Relaxed structures: Ni(001) on MgO(001) (rock salt structure)

The metal film is strained to fit the substrate, and the learned potential PET-MAD placed it. DFT then relaxed the substrate's upper half and the film's two nearest planes, with the rest of the film rigid.

The substrate's slab alone (36 Mg and 36 O atoms), relaxed in r2SCAN+rVV10:
72
Lattice="8.8994 0 0 0 8.8994 0 0 0 24.9354" pbc="T T F"
Mg 0 0 5.54
Mg 2.966 0 5.54
Mg 5.933 0 5.54
O 1.483 1.483 5.5
O 4.45 1.483 5.5
O 7.416 1.483 5.5
Mg 0 2.966 5.54
Mg 2.966 2.966 5.54
Mg 5.933 2.966 5.54
O 1.483 4.45 5.5
O 4.45 4.45 5.5
O 7.416 4.45 5.5
Mg 0 5.933 5.54
Mg 2.966 5.933 5.54
Mg 5.933 5.933 5.54
O 1.483 7.416 5.5
O 4.45 7.416 5.5
O 7.416 7.416 5.5
O 0 0 7.622
O 2.966 0 7.622
O 5.933 0 7.622
Mg 1.483 1.483 7.622
Mg 4.45 1.483 7.622
Mg 7.416 1.483 7.622
O 0 2.966 7.622
O 2.966 2.966 7.622
O 5.933 2.966 7.622
Mg 1.483 4.45 7.622
Mg 4.45 4.45 7.622
Mg 7.416 4.45 7.622
O 0 5.933 7.622
O 2.966 5.933 7.622
O 5.933 5.933 7.622
Mg 1.483 7.416 7.622
Mg 4.45 7.416 7.622
Mg 7.416 7.416 7.622
Mg 0 0 9.72
Mg 2.966 0 9.72
Mg 5.933 0 9.72
O 1.483 1.483 9.72
O 4.45 1.483 9.72
O 7.416 1.483 9.72
Mg 0 2.966 9.72
Mg 2.966 2.966 9.72
Mg 5.933 2.966 9.72
O 1.483 4.45 9.72
O 4.45 4.45 9.72
O 7.416 4.45 9.72
Mg 0 5.933 9.72
Mg 2.966 5.933 9.72
Mg 5.933 5.933 9.72
O 1.483 7.416 9.72
O 4.45 7.416 9.72
O 7.416 7.416 9.72
O 0 0 11.841
O 2.966 0 11.841
O 5.933 0 11.841
Mg 1.483 1.483 11.801
Mg 4.45 1.483 11.801
Mg 7.416 1.483 11.801
O 0 2.966 11.841
O 2.966 2.966 11.841
O 5.933 2.966 11.841
Mg 1.483 4.45 11.801
Mg 4.45 4.45 11.801
Mg 7.416 4.45 11.801
O 0 5.933 11.841
O 2.966 5.933 11.841
O 5.933 5.933 11.841
Mg 1.483 7.416 11.801
Mg 4.45 7.416 11.801
Mg 7.416 7.416 11.801

The strained film alone (52 Ni atoms), relaxed in r2SCAN+rVV10:
52
Lattice="8.8994 0 0 0 8.8994 0 0 0 24.9354" pbc="T T F"
Ni 3.473 0.252 14.157
Ni 6.896 0.936 14.157
Ni 1.42 1.621 14.157
Ni 4.843 2.305 14.157
Ni 8.265 2.99 14.157
Ni 2.789 3.674 14.157
Ni 6.212 4.359 14.157
Ni 0.735 5.044 14.157
Ni 4.158 5.728 14.157
Ni 7.581 6.413 14.157
Ni 2.104 7.097 14.157
Ni 5.527 7.782 14.157
Ni 0.051 8.466 14.157
Ni 5.185 0.594 15.812
Ni 8.608 1.278 15.812
Ni 3.131 1.963 15.812
Ni 6.554 2.647 15.812
Ni 1.077 3.332 15.812
Ni 4.5 4.017 15.812
Ni 7.923 4.701 15.812
Ni 2.446 5.386 15.812
Ni 5.869 6.07 15.812
Ni 0.393 6.755 15.812
Ni 3.816 7.439 15.812
Ni 7.239 8.124 15.812
Ni 1.762 8.809 15.812
Ni 3.472 0.25 17.566
Ni 6.895 0.935 17.566
Ni 1.419 1.62 17.566
Ni 4.842 2.304 17.566
Ni 8.264 2.989 17.566
Ni 2.788 3.673 17.566
Ni 6.211 4.358 17.566
Ni 0.734 5.042 17.566
Ni 4.157 5.727 17.566
Ni 7.58 6.412 17.566
Ni 2.103 7.096 17.566
Ni 5.526 7.781 17.566
Ni 0.05 8.465 17.566
Ni 5.184 0.593 19.299
Ni 8.607 1.277 19.299
Ni 3.13 1.962 19.299
Ni 6.553 2.646 19.299
Ni 1.076 3.331 19.299
Ni 4.499 4.016 19.299
Ni 7.922 4.7 19.299
Ni 2.446 5.385 19.299
Ni 5.868 6.069 19.299
Ni 0.392 6.754 19.299
Ni 3.815 7.438 19.299
Ni 7.238 8.123 19.299
Ni 1.761 8.808 19.299
